Relaxed structures from a DFT study of these cases:
- Zr vacancy in Al3Zr (Pm-3m)
- Al vacancy in Al3Zr (Pm-3m)
- interstitial Al in Al3Zr (Pm-3m)
- interstitial Zr in Al3Zr (Pm-3m)
- Zr on Al's site in Al3Zr (Pm-3m)
- Al on Zr's site in Al3Zr (Pm-3m)

They can include metastable forms and reference structures, such as a clean host or a free molecule. Learned potentials proposed many of the starting structures, and made any amorphous part.

A periodic cell (Al82Zr26), relaxed in r2SCAN:
108
Lattice="12.259 0 0 0 12.259 0 0 0 12.259" pbc="T T T"
Zr 4.128 0.001 0
Zr 8.131 0.001 0
Al 12.256 0.004 0
Al 1.996 1.998 0
Al 10.261 1.999 0
Al 6.129 2.057 0
Zr 0 4.129 0
Zr 4.089 4.091 0
Zr 8.169 4.091 0
Al 2.056 6.131 0
Al 6.129 6.131 0
Al 10.203 6.131 0
Zr 0 8.132 0
Zr 4.089 8.171 0
Zr 8.169 8.171 0
Al 6.129 10.204 0
Al 1.995 10.265 0
Al 10.263 10.264 0
Al 1.995 0.002 1.996
Al 10.262 0.002 1.997
Al -0.001 1.998 1.997
Al 4.084 2.036 2.035
Al 8.174 2.037 2.035
Al 2.035 4.086 2.035
Al 6.129 4.086 2.045
Al 10.223 4.086 2.035
Al 4.085 6.131 2.045
Al 8.174 6.131 2.045
Al 2.035 8.176 2.035
Al 6.129 8.175 2.045
Al 10.224 8.176 2.035
Al 4.084 10.226 2.035
Al 8.174 10.225 2.035
Al -0.001 10.264 1.996
Al 6.129 0.002 2.056
Al 0 6.131 2.056
Zr 0 0.001 4.128
Zr 4.089 0.001 4.089
Zr 8.169 0.001 4.089
Al 2.035 2.036 4.084
Al 6.129 2.046 4.085
Al 10.224 2.037 4.084
Zr 0 4.091 4.089
Zr 4.079 4.08 4.079
Zr 8.179 4.081 4.079
Al 2.045 6.131 4.085
Al 6.129 6.131 4.078
Al 10.214 6.131 4.085
Zr 0 8.171 4.089
Zr 4.079 8.181 4.079
Zr 8.18 8.181 4.079
Al 2.035 10.226 4.084
Al 6.129 10.216 4.085
Al 10.224 10.225 4.084
Al 2.056 0.001 6.129
Al 6.129 0.001 6.129
Al 10.203 0.002 6.129
Al 4.085 2.046 6.129
Al 8.174 2.046 6.129
Al 0 2.057 6.129
Al 2.045 4.086 6.129
Al 6.129 4.08 6.129
Al 10.214 4.086 6.129
Al 0 6.131 6.129
Al 4.078 6.131 6.129
Al 8.18 6.131 6.129
Al 2.045 8.176 6.129
Al 6.129 8.182 6.129
Al 10.214 8.175 6.129
Al 0 10.204 6.129
Al 4.085 10.216 6.129
Al 8.174 10.216 6.129
Zr 0 0.001 8.13
Zr 4.089 0.001 8.169
Zr 8.169 0.001 8.169
Al 2.035 2.036 8.174
Al 6.129 2.046 8.174
Al 10.224 2.037 8.174
Zr 0 4.091 8.169
Zr 4.079 4.081 8.18
Zr 8.179 4.081 8.179
Al 2.045 6.131 8.174
Al 6.129 6.131 8.181
Al 10.214 6.131 8.174
Zr 0 8.171 8.17
Zr 4.079 8.181 8.18
Zr 8.18 8.181 8.18
Al 2.035 10.225 8.174
Al 6.129 10.216 8.174
Al 10.224 10.225 8.174
Al 6.129 0.002 10.203
Al 4.084 2.036 10.224
Al 8.174 2.037 10.224
Al 2.035 4.086 10.224
Al 6.129 4.086 10.214
Al 10.223 4.086 10.223
Al 0 6.131 10.203
Al 4.085 6.131 10.214
Al 8.174 6.131 10.214
Al 2.035 8.176 10.224
Al 6.129 8.176 10.214
Al 10.224 8.176 10.224
Al 4.084 10.226 10.224
Al 8.174 10.225 10.224
Al 1.995 0.002 10.263
Al 10.262 0.002 10.262
Al 0 1.998 10.262
Al 0 10.264 10.263

A periodic cell (Al80Zr28), relaxed in r2SCAN:
108
Lattice="12.259 0 0 0 12.259 0 0 0 12.259" pbc="T T T"
Al 2.039 2.044 0.01
Al 6.128 2.044 0.015
Al 10.217 2.044 0.01
Al 2.057 6.139 0.008
Al 6.128 6.132 0.004
Al 10.2 6.139 0.009
Zr -0.001 8.173 0.003
Al 2.057 10.207 0.008
Al 6.128 10.215 0.004
Al 10.2 10.207 0.008
Al 2.039 0.01 2.043
Al 6.128 0.015 2.043
Al 10.217 0.01 2.043
Al 4.066 2.044 2.043
Al 8.191 2.044 2.044
Zr 12.257 2.044 2.043
Al 2.039 4.077 2.043
Al 6.129 4.072 2.043
Al 10.217 4.078 2.044
Al -0.001 6.126 2.044
Al 4.085 6.126 2.043
Al 8.172 6.126 2.043
Al 2.042 8.173 2.043
Al 6.128 8.173 2.043
Al 10.215 8.173 2.043
Al -0.001 10.22 2.044
Al 4.085 10.22 2.043
Al 8.172 10.22 2.043
Al 2.039 2.044 4.077
Al 6.128 2.044 4.072
Al 10.217 2.044 4.077
Zr 4.107 4.1 4.1
Zr 8.15 4.101 4.1
Al 2.057 6.139 4.079
Al 6.128 6.132 4.083
Al 10.2 6.139 4.079
Zr -0.001 8.173 4.084
Zr 4.09 8.173 4.089
Zr 8.166 8.173 4.089
Al 2.057 10.207 4.079
Al 6.128 10.214 4.083
Al 10.2 10.207 4.079
Zr 4.107 12.246 4.1
Zr 8.15 12.246 4.1
Zr -0.001 4.162 4.162
Zr 12.257 12.185 4.161
Al 2.057 0.008 6.139
Al 6.128 0.004 6.132
Al 10.2 0.009 6.139
Al -0.001 2.044 6.126
Al 4.085 2.044 6.126
Al 8.171 2.044 6.126
Al 2.057 4.079 6.139
Al 6.128 4.083 6.132
Al 10.2 4.079 6.139
Al -0.001 6.14 6.14
Al 4.093 6.133 6.133
Al 8.164 6.133 6.133
Al 2.047 8.174 6.131
Al 6.128 8.173 6.132
Al 10.21 8.173 6.131
Al -0.001 10.206 6.14
Al 4.093 10.213 6.133
Al 8.164 10.213 6.133
Zr -0.001 0.004 8.173
Al 2.042 2.044 8.173
Al 6.128 2.044 8.173
Al 10.214 2.044 8.173
Zr -0.001 4.084 8.173
Zr 4.09 4.089 8.173
Zr 8.166 4.089 8.173
Al 2.047 6.131 8.173
Al 6.128 6.132 8.173
Al 10.21 6.131 8.173
Zr -0.001 8.173 8.173
Zr 4.095 8.173 8.173
Zr 8.162 8.173 8.173
Al 2.047 10.216 8.173
Al 6.128 10.214 8.173
Al 10.21 10.216 8.173
Zr 4.09 12.258 8.173
Zr 8.166 12.258 8.173
Al 2.057 0.009 10.207
Al 6.128 0.004 10.214
Al 10.2 0.009 10.207
Al 4.084 2.044 10.22
Al 8.172 2.044 10.22
Al 12.258 2.044 10.22
Al 2.057 4.079 10.207
Al 6.128 4.083 10.214
Al 10.2 4.079 10.207
Al -0.001 6.141 10.206
Al 4.093 6.133 10.213
Al 8.164 6.133 10.213
Al 2.047 8.173 10.215
Al 6.128 8.173 10.214
Al 10.21 8.173 10.215
Al -0.001 10.206 10.206
Al 4.093 10.213 10.213
Al 8.164 10.213 10.213
Zr 4.107 4.1 12.246
Zr 8.15 4.101 12.246
Zr -0.001 4.162 12.184
Zr -0.001 12.185 12.184
Zr 4.107 12.246 12.246
Zr 8.15 12.246 12.246
Zr 4.09 8.173 12.257
Zr 8.166 8.173 12.257
